Relaxed structures from a DFT study of TaNI adsorbed on N-terminated ε-TaN(10-11)

They can include metastable forms and reference structures, such as a clean host or a free molecule. Learned potentials proposed many of the starting structures, and made any amorphous part.

A slab (IN49Ta49), relaxed in rev-vdW-DF2 with the first 56 atoms held:
99
Lattice="10.7408 0 0 0 10.4199 0 0 0 25" pbc="T T F"
N 3.712 1.023 6
N 9.083 3.628 6
N 3.712 6.233 6
N 9.083 8.838 6
Ta 5.541 0 6.553
Ta 0.17 2.605 6.553
Ta 5.541 5.21 6.553
Ta 0.17 7.815 6.553
Ta 2.224 0 6.961
N 7.594 0.559 6.961
Ta 7.594 2.605 6.961
N 2.224 3.164 6.961
Ta 2.224 5.21 6.961
N 7.594 5.769 6.961
Ta 7.594 7.815 6.961
N 2.224 8.374 6.961
Ta 9.648 0 7.369
Ta 4.277 2.605 7.369
Ta 9.648 5.21 7.369
Ta 4.277 7.815 7.369
N 0.735 1.023 7.922
N 6.106 3.628 7.922
N 0.735 6.233 7.922
N 6.106 8.838 7.922
N 5.292 1.023 8.447
N 10.662 3.628 8.447
N 5.292 6.233 8.447
N 10.662 8.838 8.447
Ta 7.12 0 9
Ta 1.75 2.605 9
Ta 7.12 5.21 9
Ta 1.75 7.815 9
Ta 3.803 0 9.408
N 9.174 0.559 9.408
Ta 9.174 2.605 9.408
N 3.803 3.164 9.408
Ta 3.803 5.21 9.408
N 9.174 5.769 9.408
Ta 9.174 7.815 9.408
N 3.803 8.374 9.408
Ta 0.486 0 9.816
Ta 5.857 2.605 9.816
Ta 0.486 5.21 9.816
Ta 5.857 7.815 9.816
N 2.315 1.023 10.369
N 7.685 3.628 10.369
N 2.315 6.233 10.369
N 7.685 8.838 10.369
N 6.872 1.023 10.894
N 1.501 3.628 10.894
N 6.872 6.233 10.894
N 1.501 8.838 10.894
Ta 8.7 0 11.447
Ta 3.33 2.605 11.447
Ta 8.7 5.21 11.447
Ta 3.33 7.815 11.447
N 5.379 3.158 11.842
N 0.019 5.769 11.843
Ta 5.398 10.395 11.85
N 0.014 0.563 11.863
Ta 0.03 2.6 11.866
Ta 5.384 5.202 11.857
Ta 0.017 7.808 11.856
N 5.382 8.357 11.862
Ta 2.068 0.003 12.272
Ta 7.43 2.601 12.264
Ta 2.067 5.204 12.278
Ta 7.435 7.819 12.265
N 3.912 1.007 12.783
N 9.26 3.625 12.792
N 3.892 6.232 12.805
N 9.272 8.842 12.803
N 8.423 1.013 13.347
N 3.067 3.583 13.318
N 8.402 6.226 13.325
N 3.045 8.819 13.334
Ta 10.349 0.042 13.944
Ta 4.99 2.58 13.902
Ta 10.268 5.262 13.881
Ta 4.98 7.794 13.942
N 1.658 0.587 14.345
N 6.999 3.161 14.334
Ta 6.877 5.179 14.262
Ta 1.487 7.874 14.282
N 6.999 8.389 14.327
Ta 6.88 10.404 14.27
Ta 1.593 2.591 14.385
N 1.597 5.836 14.374
Ta 3.741 0.013 14.594
Ta 9.074 2.664 14.586
Ta 9.095 7.854 14.606
Ta 3.745 5.142 14.675
N 5.385 0.972 15.151
N 5.393 6.134 15.166
N 0.002 8.837 15.159
N 10.696 3.671 15.322
N 2.671 3.844 15.952
Ta 1.163 4.95 16.202
I 0.832 5.984 18.655

A slab (IN49Ta49), relaxed in rev-vdW-DF2 with the first 56 atoms held:
99
Lattice="10.7408 0 0 0 10.4199 0 0 0 25" pbc="T T F"
N 3.712 1.023 6
N 9.083 3.628 6
N 3.712 6.233 6
N 9.083 8.838 6
Ta 5.541 0 6.553
Ta 0.17 2.605 6.553
Ta 5.541 5.21 6.553
Ta 0.17 7.815 6.553
Ta 2.224 0 6.961
N 7.594 0.559 6.961
Ta 7.594 2.605 6.961
N 2.224 3.164 6.961
Ta 2.224 5.21 6.961
N 7.594 5.769 6.961
Ta 7.594 7.815 6.961
N 2.224 8.374 6.961
Ta 9.648 0 7.369
Ta 4.277 2.605 7.369
Ta 9.648 5.21 7.369
Ta 4.277 7.815 7.369
N 0.735 1.023 7.922
N 6.106 3.628 7.922
N 0.735 6.233 7.922
N 6.106 8.838 7.922
N 5.292 1.023 8.447
N 10.662 3.628 8.447
N 5.292 6.233 8.447
N 10.662 8.838 8.447
Ta 7.12 0 9
Ta 1.75 2.605 9
Ta 7.12 5.21 9
Ta 1.75 7.815 9
Ta 3.803 0 9.408
N 9.174 0.559 9.408
Ta 9.174 2.605 9.408
N 3.803 3.164 9.408
Ta 3.803 5.21 9.408
N 9.174 5.769 9.408
Ta 9.174 7.815 9.408
N 3.803 8.374 9.408
Ta 0.486 0 9.816
Ta 5.857 2.605 9.816
Ta 0.486 5.21 9.816
Ta 5.857 7.815 9.816
N 2.315 1.023 10.369
N 7.685 3.628 10.369
N 2.315 6.233 10.369
N 7.685 8.838 10.369
N 6.872 1.023 10.894
N 1.501 3.628 10.894
N 6.872 6.233 10.894
N 1.501 8.838 10.894
Ta 8.7 0 11.447
Ta 3.33 2.605 11.447
Ta 8.7 5.21 11.447
Ta 3.33 7.815 11.447
N 5.379 3.165 11.843
N 5.389 8.373 11.848
N 0.008 0.554 11.854
Ta 0.009 2.598 11.862
Ta 5.387 5.206 11.861
N 0.021 5.748 11.867
Ta 0.032 7.788 11.851
Ta 5.393 10.414 11.863
Ta 7.442 2.582 12.267
Ta 2.086 5.225 12.283
Ta 7.452 7.817 12.263
Ta 2.058 10.414 12.267
N 3.88 1.014 12.783
N 9.258 3.621 12.816
N 3.903 6.246 12.809
N 9.295 8.825 12.788
N 8.419 6.205 13.334
N 3.054 8.826 13.341
N 8.44 0.985 13.352
N 3.021 3.606 13.358
Ta 4.886 2.609 13.867
Ta 10.365 5.197 13.945
Ta 4.991 7.855 13.917
Ta 10.356 10.409 13.93
N 1.633 0.561 14.344
Ta 1.467 2.576 14.262
N 6.955 3.163 14.268
Ta 6.882 5.228 14.28
N 1.653 5.803 14.337
Ta 1.509 7.806 14.273
N 7.042 8.416 14.311
Ta 6.89 10.413 14.274
Ta 3.725 0.023 14.594
Ta 9.109 7.836 14.595
Ta 9.047 2.567 14.705
Ta 3.773 5.215 14.673
N 0.013 3.565 15.147
N 5.432 6.28 15.116
N 0.008 8.777 15.166
N 5.389 1.007 15.332
N 4.752 3.715 15.725
Ta 6.314 2.59 16.144
I 8.6 2.349 17.694

A slab (IN49Ta49), relaxed in rev-vdW-DF2 with the first 56 atoms held:
99
Lattice="10.7408 0 0 0 10.4199 0 0 0 25" pbc="T T F"
N 3.712 1.023 6
N 9.083 3.628 6
N 3.712 6.233 6
N 9.083 8.838 6
Ta 5.541 0 6.553
Ta 0.17 2.605 6.553
Ta 5.541 5.21 6.553
Ta 0.17 7.815 6.553
Ta 2.224 0 6.961
N 7.594 0.559 6.961
Ta 7.594 2.605 6.961
N 2.224 3.164 6.961
Ta 2.224 5.21 6.961
N 7.594 5.769 6.961
Ta 7.594 7.815 6.961
N 2.224 8.374 6.961
Ta 9.648 0 7.369
Ta 4.277 2.605 7.369
Ta 9.648 5.21 7.369
Ta 4.277 7.815 7.369
N 0.735 1.023 7.922
N 6.106 3.628 7.922
N 0.735 6.233 7.922
N 6.106 8.838 7.922
N 5.292 1.023 8.447
N 10.662 3.628 8.447
N 5.292 6.233 8.447
N 10.662 8.838 8.447
Ta 7.12 0 9
Ta 1.75 2.605 9
Ta 7.12 5.21 9
Ta 1.75 7.815 9
Ta 3.803 0 9.408
N 9.174 0.559 9.408
Ta 9.174 2.605 9.408
N 3.803 3.164 9.408
Ta 3.803 5.21 9.408
N 9.174 5.769 9.408
Ta 9.174 7.815 9.408
N 3.803 8.374 9.408
Ta 0.486 0 9.816
Ta 5.857 2.605 9.816
Ta 0.486 5.21 9.816
Ta 5.857 7.815 9.816
N 2.315 1.023 10.369
N 7.685 3.628 10.369
N 2.315 6.233 10.369
N 7.685 8.838 10.369
N 6.872 1.023 10.894
N 1.501 3.628 10.894
N 6.872 6.233 10.894
N 1.501 8.838 10.894
Ta 8.7 0 11.447
Ta 3.33 2.605 11.447
Ta 8.7 5.21 11.447
Ta 3.33 7.815 11.447
N 5.389 3.163 11.848
N 5.379 8.375 11.843
N 0.021 0.538 11.867
Ta 0.031 2.578 11.85
Ta 5.393 5.204 11.863
N 0.008 5.764 11.854
Ta 0.009 7.808 11.862
Ta 5.387 10.416 11.861
Ta 2.086 0.015 12.283
Ta 7.452 2.608 12.263
Ta 2.058 5.204 12.267
Ta 7.442 7.792 12.267
N 3.903 1.036 12.809
N 9.294 3.615 12.788
N 3.88 6.224 12.783
N 9.258 8.83 12.816
N 8.418 0.996 13.334
N 3.054 3.616 13.341
N 8.44 6.195 13.352
N 3.021 8.816 13.358
Ta 4.991 2.644 13.917
Ta 10.355 5.199 13.93
Ta 4.885 7.819 13.867
Ta 10.365 10.407 13.945
Ta 6.881 0.018 14.28
N 1.653 0.593 14.336
Ta 1.508 2.596 14.273
N 7.041 3.206 14.311
Ta 6.89 5.202 14.274
N 1.632 5.771 14.344
Ta 1.467 7.786 14.262
N 6.955 8.373 14.269
Ta 9.109 2.626 14.595
Ta 3.725 5.233 14.594
Ta 3.772 0.006 14.673
Ta 9.047 7.777 14.705
N 5.431 1.07 15.116
N 0.013 8.775 15.147
N 0.008 3.567 15.166
N 5.389 6.217 15.331
N 4.75 8.924 15.725
Ta 6.313 7.801 16.144
I 8.599 7.561 17.695

A slab (IN49Ta49), relaxed in rev-vdW-DF2 with the first 56 atoms held:
99
Lattice="10.7408 0 0 0 10.4199 0 0 0 25" pbc="T T F"
N 3.712 1.023 6
N 9.083 3.628 6
N 3.712 6.233 6
N 9.083 8.838 6
Ta 5.541 0 6.553
Ta 0.17 2.605 6.553
Ta 5.541 5.21 6.553
Ta 0.17 7.815 6.553
Ta 2.224 0 6.961
N 7.594 0.559 6.961
Ta 7.594 2.605 6.961
N 2.224 3.164 6.961
Ta 2.224 5.21 6.961
N 7.594 5.769 6.961
Ta 7.594 7.815 6.961
N 2.224 8.374 6.961
Ta 9.648 0 7.369
Ta 4.277 2.605 7.369
Ta 9.648 5.21 7.369
Ta 4.277 7.815 7.369
N 0.735 1.023 7.922
N 6.106 3.628 7.922
N 0.735 6.233 7.922
N 6.106 8.838 7.922
N 5.292 1.023 8.447
N 10.662 3.628 8.447
N 5.292 6.233 8.447
N 10.662 8.838 8.447
Ta 7.12 0 9
Ta 1.75 2.605 9
Ta 7.12 5.21 9
Ta 1.75 7.815 9
Ta 3.803 0 9.408
N 9.174 0.559 9.408
Ta 9.174 2.605 9.408
N 3.803 3.164 9.408
Ta 3.803 5.21 9.408
N 9.174 5.769 9.408
Ta 9.174 7.815 9.408
N 3.803 8.374 9.408
Ta 0.486 0 9.816
Ta 5.857 2.605 9.816
Ta 0.486 5.21 9.816
Ta 5.857 7.815 9.816
N 2.315 1.023 10.369
N 7.685 3.628 10.369
N 2.315 6.233 10.369
N 7.685 8.838 10.369
N 6.872 1.023 10.894
N 1.501 3.628 10.894
N 6.872 6.233 10.894
N 1.501 8.838 10.894
Ta 8.7 0 11.447
Ta 3.33 2.605 11.447
Ta 8.7 5.21 11.447
Ta 3.33 7.815 11.447
N 0.02 0.567 11.809
N 5.374 8.366 11.845
Ta 0.008 2.611 11.857
N 5.393 3.149 11.868
Ta 5.396 5.186 11.851
N 0.018 5.766 11.857
Ta 0.03 7.805 11.87
Ta 5.386 10.414 11.859
Ta 7.449 2.612 12.289
Ta 2.075 5.211 12.267
Ta 7.428 7.801 12.265
Ta 2.082 10.401 12.261
N 3.894 1.03 12.798
N 9.263 3.636 12.82
N 3.912 6.224 12.788
N 9.242 8.824 12.771
N 3.055 3.606 13.337
N 8.408 0.997 13.361
N 8.425 6.218 13.353
N 3.061 8.793 13.383
Ta 10.271 0.024 13.792
Ta 4.992 2.581 13.946
Ta 10.361 5.241 13.928
Ta 4.996 7.79 13.918
N 1.564 0.581 14.221
Ta 1.502 2.615 14.279
N 7.01 3.193 14.328
Ta 6.873 5.195 14.275
N 1.65 5.819 14.318
Ta 1.505 7.809 14.322
N 7.003 8.363 14.341
Ta 6.836 10.377 14.256
Ta 3.733 5.226 14.593
Ta 9.1 7.883 14.586
Ta 9.162 2.583 14.683
Ta 3.681 10.379 14.764
N 0.044 3.642 15.123
N 5.379 0.933 15.167
N 5.378 6.173 15.16
N 0 8.935 15.31
Ta 0.956 0.112 16.137
N 2.675 9.759 16.353
I 9.48 1.43 17.466

A slab (IN49Ta49), relaxed in rev-vdW-DF2 with the first 56 atoms held:
99
Lattice="10.7408 0 0 0 10.4199 0 0 0 25" pbc="T T F"
N 3.712 1.023 6
N 9.083 3.628 6
N 3.712 6.233 6
N 9.083 8.838 6
Ta 5.541 0 6.553
Ta 0.17 2.605 6.553
Ta 5.541 5.21 6.553
Ta 0.17 7.815 6.553
Ta 2.224 0 6.961
N 7.594 0.559 6.961
Ta 7.594 2.605 6.961
N 2.224 3.164 6.961
Ta 2.224 5.21 6.961
N 7.594 5.769 6.961
Ta 7.594 7.815 6.961
N 2.224 8.374 6.961
Ta 9.648 0 7.369
Ta 4.277 2.605 7.369
Ta 9.648 5.21 7.369
Ta 4.277 7.815 7.369
N 0.735 1.023 7.922
N 6.106 3.628 7.922
N 0.735 6.233 7.922
N 6.106 8.838 7.922
N 5.292 1.023 8.447
N 10.662 3.628 8.447
N 5.292 6.233 8.447
N 10.662 8.838 8.447
Ta 7.12 0 9
Ta 1.75 2.605 9
Ta 7.12 5.21 9
Ta 1.75 7.815 9
Ta 3.803 0 9.408
N 9.174 0.559 9.408
Ta 9.174 2.605 9.408
N 3.803 3.164 9.408
Ta 3.803 5.21 9.408
N 9.174 5.769 9.408
Ta 9.174 7.815 9.408
N 3.803 8.374 9.408
Ta 0.486 0 9.816
Ta 5.857 2.605 9.816
Ta 0.486 5.21 9.816
Ta 5.857 7.815 9.816
N 2.315 1.023 10.369
N 7.685 3.628 10.369
N 2.315 6.233 10.369
N 7.685 8.838 10.369
N 6.872 1.023 10.894
N 1.501 3.628 10.894
N 6.872 6.233 10.894
N 1.501 8.838 10.894
Ta 8.7 0 11.447
Ta 3.33 2.605 11.447
Ta 8.7 5.21 11.447
Ta 3.33 7.815 11.447
Ta 0.031 2.578 11.85
N 5.391 3.164 11.849
N 5.376 8.378 11.835
Ta 5.383 0 11.859
N 0.02 0.539 11.87
Ta 5.396 5.204 11.862
N 0.012 5.766 11.853
Ta 0.009 7.811 11.862
Ta 2.085 0.01 12.289
Ta 7.453 2.606 12.264
Ta 2.062 5.207 12.27
Ta 7.44 7.79 12.25
N 3.9 1.039 12.81
N 9.296 3.615 12.787
N 3.888 6.224 12.787
N 9.253 8.837 12.808
N 8.415 0.992 13.345
N 3.055 3.618 13.344
N 8.45 6.198 13.343
N 3.025 8.811 13.367
Ta 4.996 2.649 13.917
Ta 10.361 5.196 13.929
Ta 4.907 7.821 13.86
Ta 10.357 10.408 13.947
N 6.939 8.361 14.219
N 1.65 0.589 14.34
Ta 1.512 2.591 14.274
N 7.043 3.21 14.312
Ta 6.912 5.208 14.283
N 1.636 5.782 14.339
Ta 1.453 7.792 14.27
Ta 6.874 10.418 14.284
Ta 9.108 2.634 14.597
Ta 3.74 5.236 14.597
Ta 3.788 0.001 14.671
Ta 9.022 7.803 14.684
N 5.433 1.076 15.112
N 0.015 3.567 15.16
N 10.711 8.758 15.166
N 5.408 6.231 15.303
N 4.818 8.942 15.69
Ta 6.34 7.793 16.207
I 6.959 7.534 18.787
